Relaxed structures from a DFT study of N at the Σ11 (113)[1-10] symmetric tilt grain boundary in bcc Mo

They can include metastable forms and reference structures, such as a clean host or a free molecule. Learned potentials proposed many of the starting structures, and made any amorphous part.

A periodic cell (Mo168N), relaxed in r2SCAN with the first 24 atoms held:
169
Lattice="6.6838 7.3892 0 -6.6838 7.3892 0 0 0 27.1508" pbc="T T T"
Mo -1.114 4.393 0.204
Mo 3.342 4.393 0.204
Mo -5.57 7.175 0.159
Mo -1.114 7.175 0.159
Mo 3.342 7.175 0.159
Mo 1.114 11.782 0.204
Mo -1.114 1.754 0.411
Mo -3.342 9.143 0.411
Mo 1.114 9.143 0.411
Mo -3.342 6.43 1.465
Mo 1.114 6.43 1.465
Mo 5.57 6.43 1.465
Mo -3.342 3.718 1.669
Mo 1.114 3.717 1.669
Mo -1.114 11.107 1.669
Mo -5.57 8.432 25.178
Mo -1.114 8.432 25.178
Mo 3.342 8.432 25.178
Mo 1.114 3.627 25.896
Mo -1.114 11.016 25.896
Mo 3.342 11.016 25.896
Mo -3.342 6.364 26.037
Mo 1.114 6.364 26.037
Mo 5.57 6.364 26.037
Mo -5.57 8.528 2.278
Mo -1.114 8.532 2.275
Mo 3.341 8.528 2.278
Mo -1.115 5.731 2.747
Mo 3.342 5.731 2.749
Mo 1.112 13.12 2.748
Mo -1.115 3.09 3.08
Mo -3.343 10.481 3.083
Mo 1.112 10.481 3.083
Mo -3.343 7.814 3.648
Mo 1.115 7.814 3.648
Mo 5.57 7.811 3.654
Mo -3.344 5.069 4.141
Mo 1.114 5.069 4.141
Mo -1.115 12.459 4.146
Mo 1.113 2.431 4.567
Mo -1.113 9.822 4.566
Mo 3.343 9.82 4.567
Mo -5.57 7.118 5.067
Mo -1.114 7.128 5.053
Mo 3.342 7.118 5.067
Mo -1.114 4.436 5.538
Mo 3.342 4.434 5.544
Mo 1.112 11.824 5.544
Mo -1.114 1.766 5.984
Mo -3.343 9.163 5.987
Mo 1.114 9.163 5.987
Mo -3.344 6.471 6.471
Mo 1.118 6.471 6.471
Mo 5.571 6.461 6.478
Mo -3.345 3.776 6.959
Mo 1.118 3.777 6.959
Mo -1.113 11.164 6.965
Mo -5.571 8.483 7.437
Mo -1.114 8.492 7.431
Mo 3.344 8.483 7.436
Mo -1.113 5.808 7.873
Mo 3.347 5.788 7.926
Mo 1.11 13.177 7.926
Mo -1.113 3.12 8.359
Mo -3.339 10.509 8.387
Mo 1.115 10.508 8.387
Mo -3.345 7.85 8.828
Mo 1.119 7.849 8.828
Mo 5.571 7.837 8.841
Mo -3.365 5.125 9.325
Mo 1.138 5.125 9.326
Mo -1.113 12.503 9.351
Mo 1.11 2.496 9.807
Mo -1.112 9.883 9.811
Mo 3.35 9.885 9.807
Mo -1.113 7.15 10.218
Mo -5.565 7.132 10.251
Mo 3.341 7.132 10.25
Mo -1.112 4.529 10.659
Mo 3.344 4.447 10.903
Mo 1.116 11.835 10.903
Mo -1.112 1.771 11.162
Mo -3.358 9.216 11.204
Mo 1.134 9.216 11.204
Mo -3.377 6.417 11.553
Mo 1.152 6.417 11.553
Mo 5.572 6.367 11.57
Mo -3.253 3.828 12.347
Mo 1.03 3.832 12.348
Mo -1.112 11.187 12.336
Mo -1.112 8.434 12.455
Mo -5.596 8.457 12.481
Mo 3.371 8.455 12.481
N -1.113 4.287 12.662
Mo 5.575 7.497 13.743
Mo -3.33 7.615 13.731
Mo 1.109 7.616 13.73
Mo -3.351 10.388 13.792
Mo 1.126 10.388 13.793
Mo -1.112 2.763 13.983
Mo 3.291 5.612 14.033
Mo 1.167 13 14.023
Mo -1.11 5.643 14.111
Mo -5.554 8.281 15.066
Mo 3.335 8.281 15.067
Mo -1.111 8.37 15.055
Mo -1.111 11.051 15.249
Mo 1.125 3.613 15.283
Mo 3.335 11.004 15.281
Mo -3.33 6.241 15.876
Mo 1.105 6.242 15.876
Mo 5.572 6.231 15.916
Mo -3.335 9.035 16.348
Mo 1.113 9.035 16.348
Mo -1.112 1.596 16.382
Mo -1.111 4.274 16.7
Mo 3.342 4.288 16.685
Mo 1.119 11.678 16.685
Mo -5.551 6.949 17.263
Mo 3.328 6.949 17.264
Mo -1.112 6.966 17.256
Mo 1.122 2.305 17.75
Mo -1.111 9.708 17.745
Mo 3.34 9.695 17.749
Mo -3.336 4.951 18.166
Mo 1.11 4.952 18.166
Mo -1.113 12.342 18.175
Mo -3.335 7.66 18.672
Mo 1.11 7.662 18.672
Mo 5.571 7.657 18.686
Mo -3.339 10.35 19.146
Mo 1.115 10.35 19.146
Mo -1.112 2.958 19.153
Mo -1.112 5.629 19.597
Mo 3.341 5.625 19.598
Mo 1.118 13.015 19.598
Mo -5.566 8.323 20.081
Mo -1.113 8.325 20.078
Mo 3.339 8.322 20.081
Mo 1.114 3.628 20.564
Mo -1.113 11.017 20.566
Mo 3.343 11.017 20.563
Mo -3.34 6.312 21.038
Mo 1.113 6.312 21.038
Mo 5.57 6.312 21.042
Mo -1.112 1.628 21.529
Mo -3.34 9.017 21.525
Mo 1.115 9.017 21.525
Mo -1.114 4.295 21.983
Mo 3.342 4.295 21.982
Mo 1.114 11.684 21.982
Mo -5.568 6.972 22.438
Mo -1.113 6.972 22.438
Mo 3.342 6.972 22.439
Mo 1.116 2.305 22.945
Mo -1.113 9.694 22.945
Mo 3.342 9.695 22.945
Mo -3.342 4.93 23.394
Mo 1.114 4.93 23.394
Mo -1.114 12.32 23.395
Mo -3.341 7.689 23.836
Mo 1.114 7.69 23.836
Mo 5.57 7.69 23.836
Mo -1.114 2.971 24.479
Mo -3.342 10.359 24.478
Mo 1.113 10.36 24.478
Mo -1.113 5.618 24.774
Mo 3.343 5.618 24.772
Mo 1.115 13.007 24.773

A periodic cell (Mo167N), relaxed in r2SCAN with the first 24 atoms held:
168
Lattice="6.6838 7.3892 0 -6.6838 7.3892 0 0 0 27.1508" pbc="T T T"
Mo -1.114 4.393 0.204
Mo 3.342 4.393 0.204
Mo -5.57 7.175 0.159
Mo -1.114 7.175 0.159
Mo 3.342 7.175 0.159
Mo 1.114 11.782 0.204
Mo -1.114 1.754 0.411
Mo -3.342 9.143 0.411
Mo 1.114 9.143 0.411
Mo -3.342 6.43 1.465
Mo 1.114 6.43 1.465
Mo 5.57 6.43 1.465
Mo -3.342 3.718 1.669
Mo 1.114 3.717 1.669
Mo -1.114 11.107 1.669
Mo -5.57 8.432 25.178
Mo -1.114 8.432 25.178
Mo 3.342 8.432 25.178
Mo 1.114 3.627 25.896
Mo -1.114 11.016 25.896
Mo 3.342 11.016 25.896
Mo -3.342 6.364 26.037
Mo 1.114 6.364 26.037
Mo 5.57 6.364 26.037
Mo -5.569 8.52 2.297
Mo -1.115 8.52 2.298
Mo 3.341 8.521 2.295
Mo -1.115 5.723 2.763
Mo 3.34 5.722 2.762
Mo 1.114 13.112 2.763
Mo -1.116 3.082 3.101
Mo -3.343 10.469 3.103
Mo 1.113 10.472 3.102
Mo -3.342 7.796 3.676
Mo 1.112 7.799 3.669
Mo 5.57 7.798 3.668
Mo -3.344 5.059 4.167
Mo 1.111 5.056 4.163
Mo -1.113 12.446 4.161
Mo 1.115 2.416 4.589
Mo -1.114 9.805 4.59
Mo 3.341 9.808 4.583
Mo -5.57 7.101 5.098
Mo -1.115 7.101 5.098
Mo 3.342 7.102 5.09
Mo -1.118 4.418 5.573
Mo 3.341 4.415 5.568
Mo 1.116 11.807 5.574
Mo -1.114 1.75 6.021
Mo -3.342 9.132 6.035
Mo 1.114 9.14 6.024
Mo -3.341 6.444 6.524
Mo 1.111 6.444 6.506
Mo 5.574 6.445 6.504
Mo -3.342 3.761 6.997
Mo 1.113 3.753 6.994
Mo -1.113 11.142 6.993
Mo -5.57 8.458 7.474
Mo -1.114 8.459 7.476
Mo 3.34 8.467 7.463
Mo -1.121 5.759 7.972
Mo 3.34 5.759 7.952
Mo 1.124 13.15 7.978
Mo -1.118 3.099 8.419
Mo -3.341 10.479 8.42
Mo 1.122 10.49 8.422
Mo -3.34 7.789 8.924
Mo 1.107 7.803 8.874
Mo 5.573 7.804 8.869
Mo -3.338 5.109 9.444
Mo 1.107 5.086 9.381
Mo -1.109 12.475 9.373
Mo 1.109 2.454 9.833
Mo -1.105 9.848 9.844
Mo 3.342 9.864 9.823
Mo -5.552 7.09 10.303
Mo -1.125 7.097 10.297
Mo 3.338 7.1 10.259
Mo -1.14 4.447 10.931
Mo 3.346 4.43 10.89
Mo 1.138 11.84 10.937
Mo -1.107 1.774 11.202
Mo -3.357 9.163 11.227
Mo 1.111 9.171 11.203
Mo 5.564 6.348 11.608
Mo 1.127 6.358 11.638
Mo -3.318 6.463 12.1
Mo 1.132 3.745 12.303
Mo -3.339 3.785 12.348
Mo -1.112 11.165 12.325
Mo -5.554 8.384 12.484
Mo -1.196 8.406 12.494
Mo 3.346 8.422 12.462
Mo 5.547 7.601 13.735
Mo 1.14 7.671 13.745
Mo -1.088 2.933 13.757
Mo -0.851 5.574 13.782
N -2.239 7.041 13.754
Mo -3.334 10.405 13.768
Mo 1.084 10.379 13.775
Mo 3.311 5.606 13.951
Mo 1.131 13.065 13.997
Mo -5.547 8.346 14.996
Mo -1.193 8.355 15.037
Mo 3.352 8.38 15.046
Mo -3.322 3.702 15.197
Mo 1.123 3.68 15.233
Mo -1.117 11.07 15.236
Mo -3.322 6.351 15.381
Mo 1.12 6.289 15.85
Mo 5.566 6.27 15.862
Mo -1.1 1.687 16.316
Mo -3.36 9.08 16.289
Mo 1.118 9.087 16.323
Mo -1.134 4.361 16.607
Mo 1.146 11.744 16.611
Mo 3.341 4.339 16.657
Mo -5.544 6.999 17.175
Mo -1.12 7.011 17.22
Mo 3.345 7.009 17.229
Mo 1.11 2.359 17.691
Mo -1.104 9.753 17.695
Mo 3.35 9.766 17.71
Mo -3.335 5.017 18.081
Mo 1.113 4.998 18.136
Mo -1.105 12.389 18.139
Mo -3.34 7.69 18.586
Mo 1.113 7.707 18.64
Mo 5.579 7.704 18.634
Mo -1.113 3.004 19.104
Mo -3.339 10.384 19.101
Mo 1.125 10.395 19.107
Mo -1.116 5.666 19.546
Mo 1.126 13.057 19.533
Mo 3.343 5.666 19.561
Mo -5.567 8.358 20.035
Mo -1.111 8.362 20.044
Mo 3.347 8.367 20.051
Mo 1.116 3.66 20.528
Mo -1.111 11.051 20.529
Mo 3.346 11.057 20.528
Mo -3.339 6.343 20.993
Mo 1.115 6.344 21.011
Mo 5.577 6.345 21.009
Mo -1.11 1.655 21.494
Mo -3.339 9.037 21.482
Mo 1.117 9.047 21.494
Mo -1.114 4.321 21.949
Mo 1.119 11.712 21.949
Mo 3.344 4.318 21.953
Mo -5.568 6.995 22.407
Mo -1.112 6.996 22.409
Mo 3.344 6.996 22.415
Mo 1.117 2.32 22.926
Mo -1.112 9.712 22.928
Mo 3.344 9.714 22.932
Mo 1.113 4.948 23.371
Mo -3.342 4.951 23.366
Mo -1.111 12.338 23.372
Mo -3.341 7.7 23.817
Mo 1.113 7.703 23.824
Mo 5.572 7.702 23.825
Mo -1.115 2.983 24.459
Mo -3.342 10.369 24.459
Mo 1.115 10.372 24.458
Mo -1.113 5.626 24.758
Mo 3.343 5.625 24.757
Mo 1.116 13.016 24.757

A slab (Mo168N), relaxed in r2SCAN with the first 24 atoms held:
169
Lattice="6.6838 7.3892 0 -6.6838 7.3892 0 0 0 38.97" pbc="T T F"
Mo -5.569 8.437 18.043
Mo -1.113 8.437 18.043
Mo 3.343 8.437 18.043
Mo 1.115 3.625 18.766
Mo -1.113 11.015 18.766
Mo 3.343 11.015 18.766
Mo -3.341 6.361 18.899
Mo 1.115 6.361 18.899
Mo 5.571 6.361 18.899
Mo -1.113 4.411 20.211
Mo 3.343 4.411 20.211
Mo -5.569 7.198 20.186
Mo -1.113 7.197 20.186
Mo 3.343 7.198 20.186
Mo 1.115 11.8 20.211
Mo -1.113 1.77 20.384
Mo -3.341 9.159 20.384
Mo 1.115 9.159 20.384
Mo -3.341 6.44 21.475
Mo 1.115 6.44 21.475
Mo 5.571 6.44 21.475
Mo -3.341 3.725 21.682
Mo 1.115 3.724 21.682
Mo -1.113 11.114 21.682
N -5.57 7.176 6.061
Mo -3.541 7.681 6.457
Mo 1.115 7.686 6.504
Mo 5.771 7.679 6.456
Mo -3.327 10.296 6.95
Mo 1.115 10.309 6.933
Mo -1.127 2.906 6.95
Mo -1.153 5.656 7.345
Mo 3.384 5.655 7.346
Mo 1.117 12.98 7.266
Mo -1.094 8.317 7.686
Mo 3.326 8.315 7.685
Mo -5.568 8.417 7.779
Mo 1.116 3.669 8.175
Mo -1.096 11.013 8.162
Mo 3.329 11.013 8.162
Mo 1.116 6.349 8.593
Mo -3.357 6.352 8.605
Mo 5.589 6.352 8.605
Mo -1.137 1.696 9.144
Mo -3.313 9.086 9.144
Mo 1.118 9.067 9.143
Mo -1.119 4.384 9.601
Mo 3.352 4.383 9.602
Mo 1.117 11.731 9.636
Mo -5.568 7.023 10.089
Mo -1.108 7.045 10.099
Mo 3.341 7.045 10.1
Mo 1.116 2.332 10.561
Mo -1.116 9.711 10.553
Mo 3.349 9.711 10.553
Mo -3.341 4.997 11.036
Mo 1.116 4.999 11.039
Mo -1.11 12.386 11.035
Mo -3.343 7.679 11.514
Mo 1.115 7.681 11.51
Mo 5.574 7.679 11.514
Mo -1.116 2.986 12.004
Mo -3.336 10.376 12.004
Mo 1.116 10.37 11.999
Mo -1.113 5.665 12.462
Mo 3.343 5.665 12.462
Mo 1.115 13.054 12.477
Mo -5.568 8.359 12.937
Mo -1.112 8.359 12.943
Mo 3.344 8.358 12.944
Mo 1.115 3.655 13.403
Mo -1.112 11.039 13.401
Mo 3.343 11.039 13.402
Mo -3.342 6.344 13.879
Mo 1.116 6.341 13.879
Mo 5.573 6.344 13.879
Mo -1.113 1.652 14.368
Mo -3.34 9.042 14.368
Mo 1.115 9.04 14.373
Mo -1.114 4.322 14.839
Mo 3.344 4.321 14.839
Mo 1.115 11.709 14.835
Mo -5.569 7.001 15.295
Mo -1.113 6.998 15.292
Mo 3.343 6.998 15.293
Mo 1.115 2.324 15.809
Mo -1.113 9.713 15.81
Mo 3.343 9.713 15.81
Mo -3.341 4.943 16.245
Mo 1.114 4.943 16.247
Mo -1.114 12.332 16.245
Mo -3.341 7.698 16.694
Mo 1.115 7.696 16.693
Mo 5.57 7.698 16.694
Mo -1.113 2.978 17.334
Mo -3.342 10.367 17.334
Mo 1.114 10.369 17.339
Mo -1.113 5.626 17.641
Mo 3.343 5.626 17.641
Mo 1.115 13.016 17.639
Mo -5.568 8.526 22.313
Mo -1.113 8.526 22.312
Mo 3.344 8.526 22.312
Mo -1.113 5.726 22.774
Mo 3.342 5.726 22.773
Mo 1.114 13.115 22.773
Mo -1.113 3.086 23.093
Mo -3.341 10.476 23.093
Mo 1.115 10.476 23.093
Mo -3.341 7.811 23.677
Mo 1.115 7.811 23.676
Mo 5.571 7.811 23.676
Mo -3.341 5.068 24.159
Mo 1.115 5.068 24.158
Mo -1.113 12.457 24.159
Mo 1.116 2.425 24.593
Mo -1.112 9.815 24.593
Mo 3.344 9.815 24.593
Mo -5.568 7.111 25.101
Mo -1.112 7.111 25.1
Mo 3.343 7.111 25.1
Mo -1.114 4.418 25.574
Mo 3.342 4.418 25.574
Mo 1.114 11.807 25.574
Mo -1.112 1.756 26.015
Mo -3.34 9.145 26.015
Mo 1.116 9.145 26.015
Mo -3.341 6.447 26.493
Mo 1.115 6.448 26.493
Mo 5.571 6.447 26.493
Mo -3.341 3.763 26.972
Mo 1.115 3.764 26.972
Mo -1.113 11.153 26.972
Mo -5.569 8.456 27.46
Mo -1.113 8.456 27.46
Mo 3.343 8.456 27.46
Mo -1.113 5.777 27.945
Mo 3.343 5.777 27.945
Mo 1.116 13.166 27.945
Mo -1.112 3.103 28.415
Mo -3.34 10.492 28.415
Mo 1.115 10.492 28.415
Mo -3.34 7.826 28.869
Mo 1.116 7.826 28.869
Mo 5.572 7.826 28.869
Mo -3.34 5.153 29.365
Mo 1.115 5.153 29.365
Mo -1.112 12.542 29.365
Mo 1.115 2.471 29.816
Mo -1.113 9.86 29.816
Mo 3.343 9.86 29.816
Mo -5.57 7.129 30.364
Mo -1.114 7.129 30.364
Mo 3.342 7.129 30.364
Mo -1.114 4.401 30.817
Mo 3.342 4.401 30.817
Mo 1.114 11.79 30.817
Mo -1.113 1.716 31.27
Mo -3.341 9.105 31.27
Mo 1.115 9.105 31.27
Mo -3.341 6.385 31.605
Mo 1.115 6.385 31.605
Mo 5.571 6.385 31.606
Mo 1.114 3.683 32.036
Mo -1.114 11.073 32.036
Mo 3.342 11.073 32.036
Mo -5.57 8.509 32.46
Mo -1.115 8.509 32.46
Mo 3.341 8.509 32.46

A slab (Mo167N), relaxed in r2SCAN with the first 24 atoms held:
168
Lattice="6.6838 7.3892 0 -6.6838 7.3892 0 0 0 38.97" pbc="T T F"
Mo -5.569 8.437 18.043
Mo -1.113 8.437 18.043
Mo 3.343 8.437 18.043
Mo 1.115 3.625 18.766
Mo -1.113 11.015 18.766
Mo 3.343 11.015 18.766
Mo -3.341 6.361 18.899
Mo 1.115 6.361 18.899
Mo 5.571 6.361 18.899
Mo -1.113 4.411 20.211
Mo 3.343 4.411 20.211
Mo -5.569 7.198 20.186
Mo -1.113 7.197 20.186
Mo 3.343 7.198 20.186
Mo 1.115 11.8 20.211
Mo -1.113 1.77 20.384
Mo -3.341 9.159 20.384
Mo 1.115 9.159 20.384
Mo -3.341 6.44 21.475
Mo 1.115 6.44 21.475
Mo 5.571 6.44 21.475
Mo -3.341 3.725 21.682
Mo 1.115 3.724 21.682
Mo -1.113 11.114 21.682
Mo -3.343 7.728 6.513
Mo 1.113 7.728 6.513
Mo 5.569 7.728 6.513
Mo -1.115 2.902 6.932
Mo -3.343 10.291 6.932
Mo 1.113 10.291 6.932
Mo -1.114 5.601 7.366
Mo 3.342 5.601 7.366
Mo 1.114 12.99 7.366
Mo -5.57 8.327 7.699
Mo -1.114 8.327 7.699
Mo 3.342 8.327 7.699
Mo 1.115 3.621 8.156
Mo -1.113 11.01 8.156
Mo 3.343 11.01 8.156
Mo -3.341 6.351 8.604
Mo 1.115 6.351 8.604
Mo 5.57 6.351 8.604
Mo -1.112 1.692 9.156
Mo -3.34 9.081 9.157
Mo 1.116 9.081 9.157
Mo -1.112 4.373 9.604
Mo 3.344 4.372 9.604
Mo 1.116 11.762 9.604
Mo -5.568 7.044 10.102
Mo -1.113 7.044 10.102
Mo 3.343 7.044 10.102
Mo 1.115 2.325 10.552
Mo -1.112 9.714 10.552
Mo 3.343 9.714 10.552
Mo -3.341 4.999 11.034
Mo 1.115 4.999 11.034
Mo -1.113 12.388 11.034
Mo -3.341 7.68 11.515
Mo 1.114 7.679 11.515
Mo 5.57 7.68 11.515
Mo -1.113 2.985 12.008
Mo -3.341 10.374 12.008
Mo 1.115 10.374 12.008
Mo -1.113 5.664 12.464
Mo 3.342 5.664 12.464
Mo 1.115 13.053 12.464
Mo -5.569 8.36 12.944
Mo -1.113 8.36 12.944
Mo 3.343 8.36 12.944
Mo 1.115 3.65 13.4
Mo -1.113 11.039 13.4
Mo 3.343 11.039 13.4
Mo -3.341 6.343 13.88
Mo 1.115 6.343 13.88
Mo 5.571 6.343 13.88
Mo -1.113 1.651 14.368
Mo -3.341 9.041 14.368
Mo 1.115 9.041 14.368
Mo -1.113 4.322 14.841
Mo 3.343 4.322 14.841
Mo 1.115 11.711 14.841
Mo -5.569 6.999 15.293
Mo -1.113 6.999 15.293
Mo 3.343 6.999 15.293
Mo 1.115 2.323 15.811
Mo -1.113 9.712 15.811
Mo 3.343 9.712 15.811
Mo -3.342 4.942 16.243
Mo 1.114 4.943 16.243
Mo -1.114 12.332 16.243
Mo -3.341 7.697 16.695
Mo 1.114 7.697 16.695
Mo 5.57 7.696 16.695
Mo -1.114 2.978 17.335
Mo -3.342 10.368 17.334
Mo 1.114 10.368 17.335
Mo -1.113 5.627 17.641
Mo 3.343 5.627 17.641
Mo 1.115 13.016 17.641
Mo -5.565 8.529 22.313
Mo -1.112 8.526 22.318
Mo 3.343 8.528 22.314
Mo -1.113 5.73 22.766
Mo 3.341 5.726 22.769
Mo 1.115 13.115 22.767
Mo -1.112 3.088 23.099
Mo -3.34 10.476 23.096
Mo 1.113 10.474 23.095
Mo -3.339 7.81 23.674
Mo 1.114 7.808 23.675
Mo 5.572 7.811 23.672
Mo -3.341 5.066 24.166
Mo 1.117 5.066 24.166
Mo -1.111 12.452 24.163
Mo 1.119 2.425 24.592
Mo -1.112 9.812 24.598
Mo 3.342 9.812 24.586
Mo -5.565 7.114 25.096
Mo -1.112 7.105 25.108
Mo 3.343 7.107 25.095
Mo -1.113 4.421 25.558
Mo 3.342 4.42 25.574
Mo 1.115 11.812 25.568
Mo -1.112 1.753 26.011
Mo -3.343 9.145 26.023
Mo 1.12 9.144 26.015
Mo -3.336 6.455 26.49
Mo 1.109 6.45 26.498
Mo 5.573 6.452 26.482
Mo -3.331 3.766 26.985
Mo 1.108 3.759 26.986
Mo -1.11 11.144 26.986
Mo -5.559 8.457 27.459
Mo -1.118 8.464 27.475
Mo 3.341 8.459 27.456
Mo 3.342 5.772 27.935
Mo 1.117 13.163 27.928
Mo -1.115 5.788 27.976
Mo -1.109 3.111 28.395
Mo -3.334 10.49 28.419
Mo 1.098 10.491 28.399
Mo -3.336 7.818 28.905
Mo 1.123 7.829 28.873
Mo 5.565 7.825 28.859
Mo -3.35 5.121 29.337
Mo -1.112 12.537 29.32
Mo 1.119 5.15 29.375
Mo 3.342 9.847 29.824
Mo 1.114 2.458 29.859
Mo -1.102 9.832 29.893
Mo -5.587 7.115 30.319
Mo -1.124 7.107 30.346
Mo 3.349 7.109 30.35
Mo -1.127 4.399 30.82
Mo 3.361 4.429 30.812
Mo 1.13 11.808 30.795
Mo -1.175 1.734 31.246
Mo -3.332 9.149 31.23
Mo 1.169 9.071 31.201
Mo 1.091 6.428 31.583
Mo 5.597 6.385 31.623
Mo -3.358 6.428 31.699
Mo -3.347 3.706 32.038
Mo 1.085 3.668 32.027
Mo -1.071 11.256 32.009
Mo 3.351 8.483 32.447
Mo -5.573 8.411 32.513
N -3.742 7.925 32.875

A slab (Mo167N), relaxed in r2SCAN with the first 24 atoms held:
168
Lattice="6.6838 7.3892 0 -6.6838 7.3892 0 0 0 38.97" pbc="T T F"
Mo -5.569 8.437 18.043
Mo -1.113 8.437 18.043
Mo 3.343 8.437 18.043
Mo 1.115 3.625 18.766
Mo -1.113 11.015 18.766
Mo 3.343 11.015 18.766
Mo -3.341 6.361 18.899
Mo 1.115 6.361 18.899
Mo 5.571 6.361 18.899
Mo -1.113 4.411 20.211
Mo 3.343 4.411 20.211
Mo -5.569 7.198 20.186
Mo -1.113 7.197 20.186
Mo 3.343 7.198 20.186
Mo 1.115 11.8 20.211
Mo -1.113 1.77 20.384
Mo -3.341 9.159 20.384
Mo 1.115 9.159 20.384
Mo -3.341 6.44 21.475
Mo 1.115 6.44 21.475
Mo 5.571 6.44 21.475
Mo -3.341 3.725 21.682
Mo 1.115 3.724 21.682
Mo -1.113 11.114 21.682
Mo -3.344 7.729 6.513
Mo 1.112 7.729 6.513
Mo 5.568 7.728 6.513
Mo -1.115 2.901 6.933
Mo -3.343 10.29 6.932
Mo 1.113 10.29 6.932
Mo -1.115 5.601 7.366
Mo 3.341 5.601 7.366
Mo 1.113 12.99 7.366
Mo -5.57 8.327 7.699
Mo -1.114 8.326 7.699
Mo 3.342 8.327 7.699
Mo 1.114 3.621 8.157
Mo -1.113 11.01 8.157
Mo 3.342 11.01 8.157
Mo -3.342 6.351 8.604
Mo 1.114 6.351 8.604
Mo 5.57 6.35 8.604
Mo -1.113 1.692 9.157
Mo -3.34 9.081 9.157
Mo 1.115 9.081 9.157
Mo -1.112 4.373 9.605
Mo 3.344 4.372 9.604
Mo 1.116 11.762 9.604
Mo -5.569 7.044 10.102
Mo -1.113 7.044 10.102
Mo 3.343 7.044 10.102
Mo 1.115 2.325 10.552
Mo -1.113 9.714 10.552
Mo 3.343 9.714 10.552
Mo -3.341 4.999 11.035
Mo 1.115 4.999 11.035
Mo -1.113 12.389 11.035
Mo -3.342 7.68 11.515
Mo 1.114 7.68 11.515
Mo 5.57 7.68 11.515
Mo -1.113 2.985 12.008
Mo -3.341 10.374 12.008
Mo 1.115 10.374 12.008
Mo -1.114 5.664 12.465
Mo 3.342 5.664 12.464
Mo 1.114 13.053 12.464
Mo -5.569 8.36 12.944
Mo -1.113 8.36 12.944
Mo 3.343 8.36 12.944
Mo 1.115 3.65 13.4
Mo -1.113 11.039 13.4
Mo 3.343 11.039 13.4
Mo -3.341 6.343 13.88
Mo 1.115 6.344 13.88
Mo 5.571 6.344 13.88
Mo -1.113 1.651 14.368
Mo -3.341 9.041 14.368
Mo 1.115 9.041 14.368
Mo -1.113 4.322 14.841
Mo 3.343 4.322 14.841
Mo 1.115 11.711 14.841
Mo -5.569 6.999 15.293
Mo -1.113 6.999 15.293
Mo 3.343 6.999 15.293
Mo 1.115 2.323 15.811
Mo -1.113 9.713 15.811
Mo 3.343 9.713 15.811
Mo -3.342 4.943 16.244
Mo 1.114 4.943 16.244
Mo -1.114 12.332 16.244
Mo -3.342 7.697 16.695
Mo 1.114 7.697 16.695
Mo 5.57 7.697 16.695
Mo -1.114 2.979 17.334
Mo -3.342 10.368 17.334
Mo 1.114 10.368 17.334
Mo -1.113 5.626 17.643
Mo 3.343 5.626 17.642
Mo 1.115 13.016 17.642
Mo -5.567 8.525 22.316
Mo -1.112 8.529 22.31
Mo 3.345 8.528 22.311
Mo -1.114 5.727 22.773
Mo 3.345 5.727 22.772
Mo 1.115 13.117 22.775
Mo -1.112 3.088 23.094
Mo -3.34 10.477 23.095
Mo 1.116 10.478 23.097
Mo -3.34 7.81 23.678
Mo 1.117 7.813 23.675
Mo 5.572 7.81 23.678
Mo -3.341 5.07 24.162
Mo 1.116 5.071 24.152
Mo -1.11 12.459 24.163
Mo 1.117 2.423 24.595
Mo -1.111 9.815 24.594
Mo 3.347 9.815 24.593
Mo -5.566 7.107 25.11
Mo -1.111 7.114 25.099
Mo 3.346 7.113 25.099
Mo -1.113 4.42 25.57
Mo 3.345 4.42 25.57
Mo 1.116 11.805 25.572
Mo -1.113 1.753 26.018
Mo -3.335 9.142 26.018
Mo 1.118 9.146 26.013
Mo -3.342 6.443 26.503
Mo 5.578 6.443 26.503
Mo 1.118 6.456 26.485
Mo -3.348 3.765 26.976
Mo 1.118 3.773 26.953
Mo -1.1 11.155 26.975
Mo -5.566 8.44 27.463
Mo -1.112 8.457 27.461
Mo 3.348 8.457 27.461
Mo -1.112 5.782 27.939
Mo 3.349 5.781 27.94
Mo 1.118 13.181 27.986
Mo -1.122 3.102 28.401
Mo -3.325 10.491 28.401
Mo 1.118 10.498 28.415
Mo -3.344 7.827 28.9
Mo 1.118 7.844 28.871
Mo 5.583 7.827 28.899
Mo 1.118 5.17 29.343
Mo -3.343 5.145 29.384
Mo -1.104 12.534 29.384
Mo 1.119 2.497 29.709
Mo -1.118 9.846 29.825
Mo 3.356 9.846 29.825
Mo -1.1 7.13 30.358
Mo 3.337 7.13 30.358
Mo -5.565 7.141 30.486
Mo -1.095 4.392 30.794
Mo 3.331 4.392 30.794
Mo 1.118 11.786 30.846
Mo -1.029 1.662 31.276
Mo -3.418 9.051 31.276
Mo 1.118 9.123 31.279
N 1.119 1.575 31.634
Mo -3.249 6.291 31.604
Mo 5.485 6.29 31.604
Mo 1.119 6.378 31.597
Mo 1.118 3.65 31.957
Mo -1.155 11.015 32.06
Mo 3.391 11.014 32.059
Mo -1.162 8.506 32.455
Mo 3.398 8.508 32.454
